Relaxed surfaces of Ba3In2Sn3 (Cmcm)

Miller indices refer to the conventional cell with roughly a = 5.1 Å, b = 13.1 Å, c = 17.0 Å. A slab's termination, or an adsorbate's site, needn't be the most stable one. Unless it was free, the lattice is the bulk crystal's, which may come from another functional.

A (010) slab (12 Ba, 8 In and 12 Sn atoms), relaxed in r2SCAN+rVV10:
32
Lattice="5.0028 0 0 0 16.7908 0 0 0 27.1027" pbc="T T F"
Ba 0 1.75 8.065
Ba 0 6.645 8.065
Sn 2.501 9.1 8.66
Sn 2.501 16.086 8.66
Sn 2.501 4.198 9.002
Ba 2.501 12.593 8.976
In 0 9.962 10.04
In 0 15.224 10.04
In 2.501 1.63 10.55
In 2.501 6.766 10.55
Sn 0 12.593 11.581
Ba 0 4.198 11.664
Sn 0 0.781 11.945
Sn 0 7.615 11.945
Ba 2.501 10.178 12.566
Ba 2.501 15.008 12.566
Ba 2.501 1.782 14.537
Ba 2.501 6.613 14.537
Sn 0 9.176 15.158
Sn 0 16.01 15.158
Ba 0 12.593 15.439
Sn 0 4.198 15.522
In 2.501 10.025 16.553
In 2.501 15.161 16.553
In 0 1.567 17.063
In 0 6.829 17.063
Ba 2.501 4.198 18.127
Sn 2.501 12.593 18.101
Sn 2.501 0.705 18.443
Sn 2.501 7.691 18.443
Ba 0 10.146 19.037
Ba 0 15.041 19.037

A (114) slab (24 Ba, 16 In and 24 Sn atoms), relaxed in r2SCAN+rVV10:
64
Lattice="6.9942 0 0 0.1626 25.123 0 0 0 27.3234" pbc="T T F"
Sn 0.437 14.718 8.218
In 4.104 5.801 8.284
Ba 5.377 9.027 8.388
Ba 1.79 17.896 8.381
In 5.214 12.705 8.581
Sn 1.823 21.509 8.626
Ba 0.436 4.639 8.758
Sn 6.617 1.279 8.899
Ba 3.469 24.631 8.874
In 5.402 16.815 9.147
Sn 3.913 3.021 9.194
Sn 2.064 7.837 9.305
Ba 1.82 11.513 9.284
Ba 5.427 20.51 9.255
Sn 3.238 14.703 9.775
In 0.269 23.622 10.052
In 1.557 2.241 11.064
Sn 5.472 11.14 11.212
Sn 6.97 17.975 11.534
In 3.287 9.211 11.681
Ba 6.964 14.397 11.728
Ba 3.548 5.443 11.785
Sn 5.134 22.819 11.966
Ba 1.834 21.129 12.121
Ba 5.178 1.299 12.21
Sn 1.967 24.711 12.29
In 3.647 13.213 12.397
Ba 7.021 7.994 12.457
Ba 3.6 17.021 12.464
Sn 0.178 4.407 12.558
Sn 1.494 11.223 13.004
In 5.573 20.13 13.111
In 6.789 23.962 14.212
Sn 3.711 7.746 14.32
Sn 5.027 14.562 14.765
Ba 1.605 1.948 14.86
In 1.558 5.756 14.926
Ba 5.178 10.975 14.867
Sn 3.401 19.381 15.034
Ba 7.021 17.67 15.113
Ba 3.534 22.963 15.202
Sn 0.234 21.273 15.357
Ba 1.657 13.526 15.539
Ba 5.236 4.572 15.596
In 1.918 9.758 15.642
Sn 5.229 0.994 15.789
Sn 6.727 7.829 16.111
In 3.648 16.728 16.259
In 5.099 20.47 17.271
Sn 1.967 4.266 17.549
Ba 3.385 7.456 18.039
Sn 3.141 11.132 18.018
Sn 1.292 15.947 18.13
Ba 6.935 23.581 18.068
In 6.797 2.154 18.177
Sn 5.582 17.69 18.424
Ba 1.899 19.461 18.449
Ba 4.769 14.33 18.566
In 6.985 6.264 18.743
Sn 3.544 22.582 18.698
Ba 3.415 1.073 18.942
Ba 6.822 9.942 18.936
In 1.101 13.168 19.04
Sn 4.768 4.251 19.105

A (130) slab (24 Ba, 16 In and 24 Sn atoms), relaxed in r2SCAN+rVV10:
64
Lattice="9.9487 0 0 0 16.7908 0 0 0 27.5302" pbc="T T F"
In 6.469 1.524 7.818
In 6.469 6.872 7.818
Ba 9.915 1.785 8.162
Ba 9.915 6.61 8.162
Sn 3.649 0.716 8.422
Sn 3.649 7.679 8.422
Ba 4.085 4.198 8.552
Sn 4.189 12.593 8.845
Ba 7.577 12.593 8.784
Sn 7.568 4.198 9.184
Sn 7.916 9.084 9.381
Sn 7.916 16.102 9.381
Ba 1.491 10.283 9.54
Ba 1.491 14.903 9.54
In 5.055 9.922 9.776
In 5.055 15.264 9.776
In 2.504 1.616 11.022
In 2.504 6.779 11.022
Ba 6.058 1.788 11.467
Ba 6.058 6.608 11.467
Sn 9.61 0.652 11.692
Sn 9.61 7.743 11.692
Sn 9.874 12.593 11.871
Ba 9.87 4.198 11.986
Sn 3.51 4.198 12.236
Ba 3.594 12.593 12.344
Sn 3.721 9.131 12.457
Sn 3.721 16.055 12.457
Ba 7.266 10.229 12.871
Ba 7.266 14.957 12.871
In 0.976 10.019 13.078
In 0.976 15.167 13.078
In 8.63 1.624 14.452
In 8.63 6.772 14.452
Ba 2.339 1.834 14.659
Ba 2.339 6.562 14.659
Sn 5.885 0.735 15.074
Sn 5.885 7.66 15.074
Ba 6.011 4.198 15.187
Sn 6.096 12.593 15.294
Ba 9.684 12.593 15.544
Sn 9.68 4.198 15.659
Sn 9.944 9.047 15.838
Sn 9.944 16.139 15.838
Ba 3.547 10.183 16.063
Ba 3.547 15.003 16.063
In 7.102 10.012 16.508
In 7.102 15.174 16.508
In 4.551 1.527 17.754
In 4.551 6.868 17.754
Ba 8.115 1.887 17.99
Ba 8.115 6.508 17.99
Sn 1.69 0.689 18.149
Sn 1.69 7.706 18.149
Sn 2.037 12.593 18.346
Ba 2.028 4.198 18.746
Sn 5.416 4.198 18.686
Ba 5.521 12.593 18.978
Sn 5.957 9.111 19.108
Sn 5.957 16.075 19.108
Ba 9.639 10.181 19.368
Ba 9.639 15.006 19.368
In 3.137 9.919 19.712
In 3.137 15.267 19.712

A (001) slab (6 Ba, 4 In and 6 Sn atoms), relaxed in r2SCAN+rVV10 with the first 5 atoms held:
16
Lattice="5.0028 0 0 2.5014 6.5316 0 0 0 30.1737" pbc="T T F"
Sn 5.003 1.781 13.878
Ba 2.501 4.501 13.878
Ba 2.501 0.88 16.295
In 5.003 3.421 16.427
Sn 2.501 4.817 17.291
Ba 5.003 5.445 7.874
In 2.501 2.934 7.984
Sn 5.003 1.498 8.836
Sn 2.501 4.831 10.432
In 5.003 3.343 11.217
Ba 2.501 0.821 11.463
Sn 5.003 1.698 18.843
In 2.501 3.102 19.75
Ba 5.003 5.648 19.883
Sn 2.501 4.516 22.28
Ba 5.003 1.984 22.42

A (113) slab (36 Ba, 24 In and 36 Sn atoms), relaxed in r2SCAN+rVV10:
96
Lattice="13.9884 0 0 -1.6266 21.8718 0 0 0 26.6237" pbc="T T F"
Sn 1.553 5.603 8.095
Sn 13.119 7.276 8.15
Ba 4.878 3.845 8.264
Ba 12.204 3.775 8.314
Sn 3.457 0.686 8.465
Sn 10.486 0.68 8.524
Ba 1.815 18.967 8.745
Ba 8.737 19 8.756
Sn 0.455 15.836 9.089
Sn 7.338 15.887 9.068
Ba -1.572 21.635 9.168
Ba 5.397 21.711 9.184
In 8.823 2.978 9.339
In 1.849 2.939 9.541
In 12.126 14.076 9.63
In 12.339 17.968 9.573
Ba 12.36 10.325 9.693
In 5.261 13.846 9.7
In 5.36 18.083 9.748
Ba 5.372 10.174 9.844
In 3.612 6.981 9.883
In 10.927 7.057 10.077
Ba 8.812 12.843 10.386
Sn 10.05 16.123 10.542
Ba 1.816 12.856 10.616
Sn 3.349 15.996 10.664
Sn 9.022 9.225 10.826
Ba 7.163 6.05 11.006
Sn 2.14 9.324 11.088
Sn 10.525 4.444 11.37
Ba 0.167 6.128 11.389
Sn 6.81 2.469 11.517
Sn 3.58 4.42 11.513
Sn 13.757 2.514 11.553
Sn -0.133 19.452 11.756
Sn 6.898 19.575 11.938
Ba 3.448 0.797 11.957
Ba 10.379 0.866 11.983
Sn 12.343 12.726 12.334
Sn 5.678 12.806 12.559
Ba 6.938 16.122 12.64
Ba -0.035 15.925 12.663
Ba 10.506 18.679 12.922
In 0.111 0.007 13.005
Ba 3.537 18.649 12.971
In 10.26 10.833 13.083
In 5.486 21.859 13.123
In 3.509 10.865 13.34
In 10.48 14.915 13.284
In 8.503 3.921 13.501
In 3.728 14.947 13.541
In 1.516 3.901 13.619
Ba 3.482 7.101 13.702
Ba 10.451 7.131 13.653
Ba 7.051 9.658 13.984
Ba 0.035 9.856 13.961
Sn 8.311 12.974 14.065
Sn 1.646 13.054 14.29
Ba 5.236 3.042 14.641
Ba 12.167 3.112 14.667
Sn 7.091 6.206 14.686
Sn 0.133 6.328 14.868
Sn 1.858 1.395 15.071
Sn 8.805 1.439 15.107
Sn 10.408 21.36 15.111
Ba -0.167 19.652 15.235
Sn 3.464 21.337 15.254
Sn 11.849 16.457 15.536
Ba 6.826 19.73 15.618
Sn 4.966 16.555 15.798
Sn 10.639 9.785 15.959
Ba 12.172 12.924 16.007
Sn 3.938 9.657 16.082
Ba 5.177 12.937 16.238
In 3.061 18.724 16.546
In 10.377 18.8 16.74
Ba 8.617 15.606 16.779
In 8.628 7.697 16.876
In 8.728 11.934 16.924
Ba 1.628 15.455 16.93
In 1.862 11.704 16.994
In 13.766 0.97 17.083
In 1.649 7.812 17.051
In 6.792 0.93 17.285
Ba 8.592 4.069 17.44
Ba 1.572 4.146 17.456
Sn -0.455 9.945 17.535
Sn 6.65 9.894 17.556
Ba 5.252 6.78 17.868
Ba 12.173 6.813 17.879
Sn 5.129 3.229 18.1
Sn 12.158 3.223 18.158
Ba 3.411 0.134 18.31
Ba 10.737 0.064 18.36
Sn 0.87 18.505 18.474
Sn 12.435 20.178 18.528

A (131) slab (24 Ba, 16 In and 24 Sn atoms), relaxed in r2SCAN+rVV10 with the first 23 atoms held:
64
Lattice="9.9487 0 0 3.7736 17.109 0 0 0 28.9237" pbc="T T F"
Sn 3.677 6.735 12.854
Sn 9.746 10.209 12.874
Ba 3.47 10.131 13.275
Ba 7.268 7.652 13.354
In 12.505 16.07 13.368
In 10.823 7.471 13.598
Ba 6.112 16.146 13.663
Sn 9.702 15.108 13.781
Sn 3.677 13.435 14.164
In 8.732 3.963 14.347
Ba 7.268 12.397 14.282
Ba 2.338 3.782 14.591
In 10.823 12.473 14.577
Ba 6.136 1.303 14.67
Sn 9.808 1.225 15.072
Sn 5.929 4.699 15.091
Sn 9.852 6.105 16.077
Sn 5.972 9.579 16.097
Ba 9.645 9.5 16.499
Ba 3.494 7.022 16.578
In 8.732 15.44 16.592
In 7.049 6.84 16.822
Ba 12.287 15.516 16.886
In 6.234 5.259 8.201
Ba 3.913 2.509 8.282
Ba 9.741 5.033 8.279
Sn 3.445 5.979 8.634
Sn 7.344 2.63 8.682
Sn 7.646 7.409 9.581
Ba 7.348 10.892 9.747
Sn 3.948 10.826 9.844
In 6.353 16.653 9.981
Ba 11.248 8.358 10.189
In 4.866 8.048 10.276
Ba 9.913 16.853 10.353
Sn 3.594 15.653 10.572
In 2.546 4.573 11.12
Ba 11.284 12.976 11.08
Sn 7.741 14.209 11.067
Ba 9.938 1.887 11.346
In 4.931 13.172 11.359
Ba 6.07 4.437 11.553
Sn 9.652 5.389 11.842
Sn 3.622 1.833 11.866
Sn 5.954 14.427 16.988
Ba 3.583 11.789 17.356
Sn 9.965 12.854 17.532
In 4.767 3.386 17.668
Ba 8.368 3.054 17.796
In 7.103 11.822 17.893
Ba 2.189 0.63 18.021
Sn 5.748 0.638 18.199
Sn 2.014 4.089 18.395
Sn 6.169 5.425 19.296
Sn 2.191 8.92 19.402
Ba 9.823 6.35 19.657
Ba 5.704 8.844 19.737
In 4.722 14.736 19.834
In 3.388 6.078 20.016
Sn 11.789 13.729 20.027
Ba 8.389 15.009 20.093
Ba 9.686 11.087 20.729
Sn 6.133 12.189 20.686
In 3.326 11.346 20.835

A (132) slab (24 Ba, 16 In and 24 Sn atoms), relaxed in r2SCAN+rVV10 with the first 24 atoms held:
64
Lattice="9.9487 0 0 -2.4014 18.0301 0 0 0 28.2412" pbc="T T F"
Sn 7.301 5.42 11.981
In 3.929 16.916 12.318
Ba -1.309 13.138 12.561
Sn 5.049 14.181 12.63
Sn 1.126 15.896 12.552
Ba 7.484 16.938 12.622
In 2.246 13.161 12.864
Sn 1.276 6.627 13.202
Sn 7.344 10.041 13.842
Ba 4.866 7.44 13.858
Ba 3.734 0.958 14.018
In 8.421 7.217 14.066
In 6.33 3.633 14.175
Ba 1.068 9.892 14.224
Sn 7.407 0.809 14.399
Ba -0.063 3.41 14.383
Sn 3.527 4.223 15.039
In 0.155 15.719 15.377
Ba 4.866 11.942 15.62
Sn 7.301 14.699 15.611
Sn 1.276 12.984 15.689
Ba 3.71 15.742 15.68
In -1.528 11.964 15.923
Sn 7.451 5.43 16.261
Ba 1.489 3.247 7.932
Sn 4.923 3.317 8.31
In 3.797 5.964 8.335
Ba 7.312 5.758 8.379
Sn 1.01 6.615 8.883
In 0.227 0.008 9.174
Ba 3.838 0.218 9.47
Ba 2.645 14.224 9.515
Sn 5.001 16.939 9.506
In 6.396 14.308 9.832
Sn -0.694 15.526 9.899
Sn 5.196 7.786 10.106
Ba 7.568 2.093 10.834
Ba 8.785 8.689 10.834
In 2.417 8.343 10.89
Sn 1.457 11.159 10.871
In 0.167 4.798 11.099
Ba 5.025 11.105 11.071
Sn 1.238 1.973 11.344
Ba 3.675 4.584 11.499
Ba 1.128 6.266 16.742
Sn 3.565 8.877 16.898
In 4.636 6.052 17.142
Ba 7.325 17.775 17.17
Ba 5.967 2.161 17.408
In 2.386 2.507 17.351
Ba 7.184 8.757 17.407
Sn 0.944 17.721 17.37
Sn -0.394 3.064 18.135
Sn 3.095 13.354 18.342
In 5.954 14.573 18.409
Sn 7.349 11.941 18.735
Ba -0.244 14.656 18.726
Ba 0.965 10.632 18.771
In 4.576 10.842 19.067
Sn 3.793 4.235 19.358
In 1.006 4.886 19.906
Ba 7.44 5.092 19.863
Sn -0.12 7.533 19.931
Ba 3.314 7.603 20.31

A (133) slab (24 Ba, 16 In and 24 Sn atoms), relaxed in r2SCAN+rVV10 with the first 32 atoms held:
64
Lattice="9.9487 0 0 1.3722 19.4685 0 0 0 25.9056" pbc="T T F"
Ba 7.508 1.183 10.733
Sn 5.049 6.91 10.818
Sn 1.232 0.976 11.086
Ba 2.465 13.441 11.208
In 10.104 3.8 11.309
Sn 8.823 14.459 11.44
Ba 3.71 3.548 11.479
In 6.02 13.415 11.511
Ba 8.64 7.609 11.594
Sn 4.899 16.166 11.633
In 7.703 17.21 11.562
In 2.246 7.357 11.764
Ba 1.309 17.184 11.865
Sn 1.169 10.181 11.987
Sn 7.301 4.247 12.255
Ba 4.842 9.974 12.34
Ba 5.107 18.989 13.566
Sn 1.276 5.247 13.651
Sn 8.779 18.782 13.919
Ba 8.64 11.778 14.041
In 6.33 2.137 14.142
Ba 9.885 1.885 14.312
In 2.246 11.753 14.344
Sn 5.049 12.797 14.273
Ba 4.866 5.947 14.427
In 3.929 15.547 14.395
Sn 1.126 14.503 14.465
In 8.421 5.695 14.597
Ba 7.484 15.522 14.698
Sn 7.344 8.519 14.82
Sn 3.527 2.585 15.088
Ba 1.068 8.311 15.173
Ba 1.317 2.763 7.855
Sn 9.068 8.258 8.027
Sn 4.731 2.817 8.205
In 3.724 5.534 8.433
Ba 6.443 14.992 8.393
Ba 7.18 5.236 8.617
In 1.58 18.846 8.649
Ba 2.671 9.119 8.675
In 10.164 15.069 8.695
Sn 8.754 17.726 8.8
Ba 5.199 19.011 8.902
Sn 3.092 16.243 8.973
In 6.444 8.945 9.098
Sn 5.328 11.659 9.176
Sn 0.913 6.021 9.343
Ba 8.92 11.637 9.395
Ba 10.978 17.325 16.51
Sn 7.663 3.474 16.562
Sn 4.621 17.304 16.73
In 2.133 0.55 16.808
Sn 6.857 12.72 16.933
Ba 4.75 9.952 17.004
Sn 1.195 11.237 17.106
Ba 5.905 0.376 17.231
In 9.733 13.894 17.21
Ba 1.396 4.258 17.288
In 8.368 10.116 17.257
In 4.852 3.96 17.473
Ba 3.505 13.971 17.512
Sn 3.845 6.677 17.7
Sn 9.457 1.236 17.879
Ba 7.259 6.731 18.05

A (111) slab (18 Ba, 12 In and 18 Sn atoms), relaxed in r2SCAN+rVV10:
48
Lattice="6.9942 0 0 1.7892 17.4287 0 0 0 28.9549" pbc="T T F"
Ba 5.169 12.451 7.967
Ba 5.357 0.742 8.207
Sn 1.739 7.31 8.697
Sn 5.257 15.646 9.095
Ba 5.231 5.964 9.249
In 3.562 9.546 9.166
In 1.935 0.703 9.262
Sn 1.764 11.944 9.329
Sn 3.709 2.852 10.484
In 3.183 14.252 10.497
In 2.017 5.257 10.615
Ba 6.86 9.304 10.767
Sn 8.684 16.705 10.957
Sn 3.331 7.732 11.574
Ba 7.131 2.551 11.831
Ba 6.935 13.776 11.908
Ba 5.279 17.287 12.47
Sn 6.857 5.905 12.615
Ba 3.295 11.104 12.576
Sn 3.598 14.353 13.59
Ba 3.51 4.578 13.726
In 1.433 8.12 13.816
In 1.987 16.814 13.869
Sn 6.88 10.723 13.962
Sn 1.741 1.696 14.992
In 7.188 4.299 15.138
In 1.429 13.034 15.086
Ba 5.111 7.841 15.229
Sn 6.812 15.495 15.365
Sn 1.764 6.515 16.34
Ba 5.325 1.315 16.379
Ba 5.131 12.56 16.485
Ba 3.475 16.072 17.046
Ba 1.49 9.868 17.123
Sn 5.29 4.688 17.381
Sn 1.726 13.143 17.998
Ba 1.761 3.115 18.187
In 6.603 7.162 18.34
Sn 4.912 9.567 18.471
In 7.227 15.596 18.458
Sn 6.857 0.475 19.626
Ba 3.39 6.455 19.706
In 6.686 11.716 19.693
In 5.059 2.873 19.789
Sn 5.153 14.202 19.86
Sn 6.882 5.11 20.258
Ba 3.264 11.677 20.748
Ba 5.241 17.397 20.988

A (153) slab (30 Ba, 20 In and 30 Sn atoms), relaxed in r2SCAN+rVV10:
80
Lattice="14.1099 0 0 -0.8063 18.1714 0 0 0 28.5704" pbc="T T F"
Sn 0.877 6.657 8.674
Ba 10.737 2.277 8.978
Ba 2.949 14.182 9.315
Ba 12.488 8.814 9.402
In 13.251 4.657 9.725
Sn 5.499 16.421 9.665
In 8.281 17.325 9.864
Sn 10.509 5.682 9.953
Sn -0.071 1.931 10.147
Sn 1.26 11.073 10.203
In 6.454 13.652 10.308
Ba 2.54 4.221 10.6
In 2.202 8.256 10.661
Sn 9.284 14.62 10.804
Ba 11.636 17.173 10.875
Ba 6.299 1.374 11.081
Ba 4.609 10.623 11.135
Ba 12.49 12.969 11.244
Ba 8.024 7.565 11.49
Sn 0.878 15.567 11.69
In 8.92 3.939 11.821
Sn 0.163 6.478 11.876
Sn 5.987 4.703 12.072
In 3.723 16.479 12.089
Sn 9.664 1.063 12.194
Sn 10.716 10.006 12.269
In 11.414 7.158 12.412
In 1.821 12.856 12.499
Ba 12.304 3.412 12.886
Sn 4.679 13.735 12.89
Ba 1.748 0.627 13.077
Ba 7.992 12.068 13.219
Ba 7.074 16.309 13.162
Ba 0.01 9.624 13.331
Sn 10.429 14.667 13.608
Ba 3.461 6.763 13.672
In 4.446 3.053 14.035
In 13.264 15.595 14.079
Sn 9.723 5.491 14.241
Sn 6.136 9.146 14.207
Sn 1.565 3.826 14.33
Sn 5.152 0.171 14.363
In 6.842 6.264 14.535
In 11.328 11.894 14.491
Ba 7.827 2.554 14.898
Sn 0.053 12.822 14.962
Ba 10.472 17.865 15.239
Ba 3.408 11.179 15.409
Ba 2.49 15.42 15.351
Ba 9.54 8.69 15.494
Ba 13.093 5.905 15.684
Sn 5.803 13.754 15.681
In 8.66 14.633 16.071
In 13.983 2.159 16.158
Sn -0.235 17.483 16.301
Sn 1.624 8.254 16.377
Sn 5.301 4.614 16.498
In 6.759 11.009 16.481
Sn 11.125 2.839 16.694
In 2.368 5.378 16.749
Sn 9.604 11.921 16.88
Ba 3.264 1.752 17.08
Ba 12.102 14.519 17.327
Ba 5.873 16.866 17.435
Ba 4.989 7.943 17.489
Ba 12.955 10.315 17.695
Sn 1.198 12.869 17.766
In 9.086 1.061 17.91
Ba 8.748 5.096 17.971
In 4.028 13.836 18.262
Sn 11.359 7.386 18.423
Sn 9.222 16.416 18.368
Sn 0.779 3.635 18.617
In 2.201 10.164 18.706
In 12.147 4.66 18.845
Sn 4.982 11.067 18.905
Ba 12.91 0.503 19.168
Ba 7.533 13.307 19.256
Ba 0.551 7.04 19.592
Sn 10.411 2.66 19.896

A (150) slab (30 Ba, 20 In and 30 Sn atoms), relaxed in r2SCAN+rVV10:
80
Lattice="14.1099 0 0 0 16.7908 0 0 0 26.6553" pbc="T T F"
Sn 0.749 0.725 7.879
Sn 0.749 7.671 7.879
In 3.496 1.574 8.069
Ba 0.975 4.198 8.112
In 3.496 6.821 8.069
Sn 1.003 12.593 8.183
Ba 12.463 10.153 8.395
Ba 12.463 15.033 8.395
Ba 4.354 12.593 8.667
Ba 6.851 1.723 9.131
Ba 6.851 6.673 9.131
Sn 4.394 4.198 9.314
Sn 4.578 9.16 9.418
In 1.772 10.002 9.369
In 1.772 15.184 9.369
Sn 4.578 16.026 9.418
Sn 10.36 0.735 10.098
Sn 10.36 7.66 10.098
In 13.257 1.613 10.222
In 13.257 6.783 10.222
Sn 10.621 12.593 10.435
Ba 10.642 4.198 10.471
Ba 7.891 10.276 10.754
Ba 7.891 14.91 10.754
Ba 2.518 1.77 11.429
Ba 2.518 6.625 11.429
Sn 13.999 4.198 11.649
Ba 14.067 12.593 11.575
Sn 0.053 9.15 11.81
In 11.313 9.985 11.759
In 11.313 15.201 11.759
Sn 0.053 16.037 11.81
Sn 5.964 0.773 12.435
Sn 5.964 7.623 12.435
In 8.861 1.585 12.546
In 8.861 6.811 12.546
Ba 6.154 4.198 12.739
Sn 6.094 12.593 12.719
Ba 3.45 10.184 12.954
Ba 3.45 15.002 12.954
Ba 12.272 1.789 13.701
Ba 12.272 6.606 13.701
Sn 9.628 4.198 13.937
Ba 9.568 12.593 13.917
In 6.861 9.98 14.11
In 6.861 15.206 14.11
Sn 9.758 9.168 14.22
Sn 9.758 16.018 14.22
Sn 1.56 0.754 14.845
Sn 1.56 7.641 14.845
In 4.41 1.59 14.896
In 4.41 6.805 14.896
Sn 1.723 12.593 15.007
Ba 1.656 4.198 15.081
Ba 13.205 10.165 15.226
Ba 13.205 15.021 15.226
Ba 7.831 1.881 15.901
Ba 7.831 6.514 15.901
Sn 5.101 4.198 16.22
Ba 5.081 12.593 16.184
In 2.466 10.008 16.433
In 2.466 15.178 16.433
Sn 5.363 9.13 16.557
Sn 5.363 16.056 16.557
Sn 11.144 0.765 17.237
Sn 11.144 7.63 17.237
In 13.951 1.607 17.286
In 13.951 6.789 17.286
Sn 11.328 12.593 17.341
Ba 8.872 10.118 17.524
Ba 8.872 15.068 17.524
Ba 11.368 4.198 17.988
Ba 3.259 1.758 18.26
Ba 3.259 6.638 18.26
Sn 0.61 4.198 18.473
Ba 0.638 12.593 18.543
In 12.227 9.969 18.587
In 12.227 15.217 18.587
Sn 0.864 9.12 18.776
Sn 0.864 16.066 18.776
